Relaxed crystal structures

LiCaWF8 (I-4), relaxed in r2SCAN+U:
{"group": "I-4", "cell": {"a": 5.068, "c": 10.373}, "sites": [["Li", "2a", 0, 0, 0], ["Ca", "2c", 0, 0.5, 0.25], ["W", "2b", 0, 0, 0.5], ["F", "8g", 0.1403, 0.1928, 0.6497], ["F", "8g", 0.188, 0.7138, 0.069]]}

CsWF6 (P-1), relaxed in r2SCAN+U:
{"group": "P-1", "cell": {"a": 5.131, "b": 5.347, "c": 5.361, "alpha": 96.13, "beta": 95.87, "gamma": 96.26}, "sites": [["Cs", "1a", 0, 0, 0], ["W", "1h", 0.5, 0.5, 0.5], ["F", "2i", 0.1946, 0.5801, 0.3081], ["F", "2i", 0.3194, 0.196, 0.5804], ["F", "2i", 0.4341, 0.695, 0.8029]]}

BeW2F8 (C2), relaxed in r2SCAN+U:
{"group": "C2", "cell": {"a": 6.341, "b": 8.344, "c": 6.318, "beta": 90.82}, "sites": [["W", "4c", 0.1041, 0, 0.214], ["Be", "2b", 0, 0.3132, 0.5], ["F", "2a", 0, 0.8236, 0], ["F", "4c", 0.8206, 0.0853, 0.0874], ["F", "2b", 0, 0.9128, 0.5], ["F", "4c", 0.1681, 0.2013, 0.3982], ["F", "4c", 0.3947, 0.9168, 0.326]]}

WReF8 (Cmmm), relaxed in r2SCAN+U:
{"group": "Cmmm", "cell": {"a": 5.631, "b": 5.719, "c": 7.844}, "sites": [["W", "2a", 0, 0, 0], ["Re", "2c", 0.5, 0, 0.5], ["F", "4e", 0.25, 0.25, 0], ["F", "4f", 0.25, 0.25, 0.5], ["F", "4k", 0, 0, 0.2426], ["F", "4l", 0, 0.5, 0.2572]]}

WReF8 (P4/mmm), relaxed in HSE06:
{"group": "P4/mmm", "cell": {"a": 4.011, "c": 8.303}, "sites": [["W", "1a", 0, 0, 0], ["Re", "1d", 0.5, 0.5, 0.5], ["F", "2e", 0, 0.5, 0.5], ["F", "2f", 0, 0.5, 0], ["F", "2g", 0, 0, 0.2271], ["F", "2h", 0.5, 0.5, 0.2722]]}

AgWF8 (Pm), relaxed in r2SCAN+U:
{"group": "Pm", "cell": {"a": 4.369, "b": 7.781, "c": 4.299, "beta": 89.08}, "sites": [["Ag", "1a", 0, 0, 0], ["F", "1a", 0.9983, 0, 0.5016], ["F", "1a", 0.4971, 0, 0.0056], ["W", "1b", 0.6889, 0.5, 0.3449], ["F", "1b", 0.0182, 0.5, 0.6015], ["F", "1b", 0.3711, 0.5, 0.0745], ["F", "2c", 0.5135, 0.3273, 0.5738], ["F", "2c", 0.8752, 0.3314, 0.1044]]}
